Relaxed crystal structures

Ho8Cr7O28(NO4) (I222), relaxed in r2SCAN+U:
{"group": "I222", "cell": {"a": 9.936, "b": 9.977, "c": 12.271}, "sites": [["Ho", "2a", 0, 0, 0], ["Ho", "2c", 0, 0, 0.5], ["Ho", "4j", 0, 0.5, 0.2413], ["Ho", "8k", 0.2469, 0.2533, 0.1169], ["Cr", "2b", 0.5, 0, 0], ["Cr", "4i", 0, 0, 0.25], ["Cr", "8k", 0.2469, 0.253, 0.3689], ["N", "2d", 0, 0.5, 0], ["O", "8k", 0.0783, 0.4225, 0.0693], ["O", "8k", 0.0871, 0.0974, 0.1618], ["O", "8k", 0.0904, 0.4051, 0.5876], ["O", "8k", 0.0929, 0.0915, 0.6615], ["O", "8k", 0.1523, 0.1633, 0.4575], ["O", "8k", 0.1536, 0.3413, 0.2772], ["O", "8k", 0.1564, 0.3355, 0.7831], ["O", "8k", 0.159, 0.1568, 0.9579]]}

Ho8Cr7TeO32 (I222), relaxed in r2SCAN+U:
{"group": "I222", "cell": {"a": 10.01, "b": 10.055, "c": 12.561}, "sites": [["Ho", "2a", 0, 0, 0], ["Ho", "2c", 0, 0, 0.5], ["Ho", "4j", 0, 0.5, 0.2607], ["Ho", "8k", 0.2429, 0.2568, 0.6276], ["Cr", "2b", 0.5, 0, 0], ["Cr", "4i", 0, 0, 0.2498], ["Cr", "8k", 0.2494, 0.2503, 0.877], ["Te", "2d", 0, 0.5, 0], ["O", "8k", 0.0878, 0.0951, 0.6633], ["O", "8k", 0.0903, 0.0927, 0.1628], ["O", "8k", 0.0941, 0.4095, 0.5924], ["O", "8k", 0.0971, 0.4062, 0.0954], ["O", "8k", 0.1524, 0.3404, 0.7927], ["O", "8k", 0.1552, 0.1619, 0.9644], ["O", "8k", 0.1561, 0.3351, 0.2889], ["O", "8k", 0.1575, 0.1596, 0.4644]]}

Ho8Cr7MoO32 (I222), relaxed in r2SCAN+U:
{"group": "I222", "cell": {"a": 10.009, "b": 10.051, "c": 12.528}, "sites": [["Ho", "2a", 0, 0, 0], ["Ho", "2c", 0, 0, 0.5], ["Ho", "4j", 0, 0.5, 0.2589], ["Ho", "8k", 0.2429, 0.257, 0.6282], ["Cr", "2b", 0.5, 0, 0], ["Cr", "4i", 0, 0, 0.2498], ["Cr", "8k", 0.25, 0.2498, 0.8773], ["Mo", "2d", 0, 0.5, 0], ["O", "8k", 0.0886, 0.0945, 0.6633], ["O", "8k", 0.0895, 0.0934, 0.1627], ["O", "8k", 0.0938, 0.41, 0.5933], ["O", "8k", 0.097, 0.4051, 0.0891], ["O", "8k", 0.1523, 0.341, 0.794], ["O", "8k", 0.1561, 0.1607, 0.4646], ["O", "8k", 0.1564, 0.1605, 0.9645], ["O", "8k", 0.156, 0.335, 0.2879]]}

Ho8Cr7MoO32 (I222), relaxed in r2SCAN:
{"group": "I222", "cell": {"a": 10.006, "b": 10.05, "c": 12.518}, "sites": [["Ho", "2a", 0, 0, 0], ["Ho", "2c", 0, 0, 0.5], ["Ho", "4j", 0, 0.5, 0.2588], ["Ho", "8k", 0.2432, 0.2567, 0.6282], ["Cr", "2b", 0.5, 0, 0], ["Cr", "4i", 0, 0, 0.2497], ["Cr", "8k", 0.2499, 0.25, 0.8772], ["Mo", "2d", 0, 0.5, 0], ["O", "8k", 0.0888, 0.0944, 0.6634], ["O", "8k", 0.0897, 0.0933, 0.1628], ["O", "8k", 0.0939, 0.4103, 0.5923], ["O", "8k", 0.0969, 0.4051, 0.0892], ["O", "8k", 0.1526, 0.3413, 0.7933], ["O", "8k", 0.1564, 0.1604, 0.4645], ["O", "8k", 0.1564, 0.1605, 0.9643], ["O", "8k", 0.156, 0.3353, 0.288]]}

Ho8Cr7O28(NO4) (I222), relaxed in HSEsol:
{"group": "I222", "cell": {"a": 9.853, "b": 9.894, "c": 12.137}, "sites": [["Ho", "2a", 0, 0, 0], ["Ho", "2c", 0, 0, 0.5], ["Ho", "4j", 0, 0.5, 0.2416], ["Ho", "8k", 0.247, 0.2532, 0.117], ["Cr", "2b", 0.5, 0, 0], ["Cr", "4i", 0, 0, 0.2501], ["Cr", "8k", 0.247, 0.253, 0.369], ["N", "2d", 0, 0.5, 0], ["O", "8k", 0.0777, 0.4231, 0.069], ["O", "8k", 0.0867, 0.0969, 0.1619], ["O", "8k", 0.0902, 0.4054, 0.5877], ["O", "8k", 0.092, 0.0915, 0.6616], ["O", "8k", 0.1527, 0.1639, 0.4573], ["O", "8k", 0.1541, 0.3407, 0.2774], ["O", "8k", 0.1566, 0.3348, 0.7835], ["O", "8k", 0.159, 0.1577, 0.9577]]}

Ho8Cr7O28(SO4) (I222), relaxed in r2SCAN+U:
{"group": "I222", "cell": {"a": 9.962, "b": 10.008, "c": 12.404}, "sites": [["Ho", "2a", 0, 0, 0], ["Ho", "2c", 0, 0, 0.5], ["Ho", "4j", 0, 0.5, 0.2543], ["Ho", "8k", 0.2453, 0.2545, 0.6221], ["Cr", "2b", 0.5, 0, 0], ["Cr", "4i", 0, 0, 0.2499], ["Cr", "8k", 0.2482, 0.2521, 0.3728], ["S", "2d", 0, 0.5, 0], ["O", "8k", 0.0837, 0.4172, 0.0728], ["O", "8k", 0.0874, 0.0962, 0.1622], ["O", "8k", 0.0915, 0.0924, 0.6622], ["O", "8k", 0.0943, 0.4095, 0.5939], ["O", "8k", 0.1533, 0.3387, 0.7903], ["O", "8k", 0.1538, 0.1627, 0.4611], ["O", "8k", 0.1553, 0.3373, 0.2802], ["O", "8k", 0.1586, 0.158, 0.9613]]}

Ho8Cr7O28(PO4) (I222), relaxed in r2SCAN+U:
{"group": "I222", "cell": {"a": 9.952, "b": 9.984, "c": 12.368}, "sites": [["Ho", "2a", 0, 0, 0], ["Ho", "2c", 0, 0, 0.5], ["Ho", "4j", 0, 0.5, 0.2479], ["Ho", "8k", 0.2469, 0.2532, 0.1212], ["Cr", "2b", 0.5, 0, 0], ["Cr", "4i", 0, 0, 0.25], ["Cr", "8k", 0.2489, 0.2511, 0.3723], ["P", "2d", 0, 0.5, 0], ["O", "8k", 0.0864, 0.415, 0.078], ["O", "8k", 0.0881, 0.096, 0.1622], ["O", "8k", 0.0902, 0.4054, 0.5874], ["O", "8k", 0.0912, 0.0928, 0.662], ["O", "8k", 0.1544, 0.3401, 0.2835], ["O", "8k", 0.1546, 0.1614, 0.4602], ["O", "8k", 0.1554, 0.3371, 0.7853], ["O", "8k", 0.1569, 0.1593, 0.9605]]}

Ho8Cr7WO32 (I222), relaxed in r2SCAN+U:
{"group": "I222", "cell": {"a": 10.01, "b": 10.053, "c": 12.539}, "sites": [["Ho", "2a", 0, 0, 0], ["Ho", "2c", 0, 0, 0.5], ["Ho", "4j", 0, 0.5, 0.2594], ["Ho", "8k", 0.2429, 0.257, 0.6286], ["Cr", "2b", 0.5, 0, 0], ["Cr", "4i", 0, 0, 0.2498], ["Cr", "8k", 0.2499, 0.2498, 0.8776], ["W", "2d", 0, 0.5, 0], ["O", "8k", 0.0884, 0.0946, 0.6633], ["O", "8k", 0.0896, 0.0933, 0.1628], ["O", "8k", 0.0938, 0.4099, 0.5932], ["O", "8k", 0.0977, 0.4044, 0.0895], ["O", "8k", 0.1522, 0.3412, 0.7943], ["O", "8k", 0.1562, 0.1606, 0.4647], ["O", "8k", 0.1563, 0.1605, 0.9646], ["O", "8k", 0.156, 0.335, 0.2883]]}

Ho8Cr7SbO32 (I222), relaxed in r2SCAN+U:
{"group": "I222", "cell": {"a": 10.016, "b": 10.033, "c": 12.548}, "sites": [["Ho", "2a", 0, 0, 0], ["Ho", "2c", 0, 0, 0.5], ["Ho", "4j", 0, 0.5, 0.2563], ["Ho", "8k", 0.2487, 0.2509, 0.6279], ["Cr", "2b", 0.5, 0, 0], ["Cr", "4i", 0, 0, 0.25], ["Cr", "8k", 0.2479, 0.2519, 0.8772], ["Sb", "2d", 0, 0.5, 0], ["O", "8k", 0.0863, 0.0962, 0.663], ["O", "8k", 0.0897, 0.4059, 0.5861], ["O", "8k", 0.0916, 0.0915, 0.163], ["O", "8k", 0.0981, 0.4066, 0.1014], ["O", "8k", 0.1527, 0.1644, 0.9645], ["O", "8k", 0.1541, 0.3387, 0.7881], ["O", "8k", 0.1559, 0.3376, 0.2937], ["O", "8k", 0.1591, 0.158, 0.4644]]}
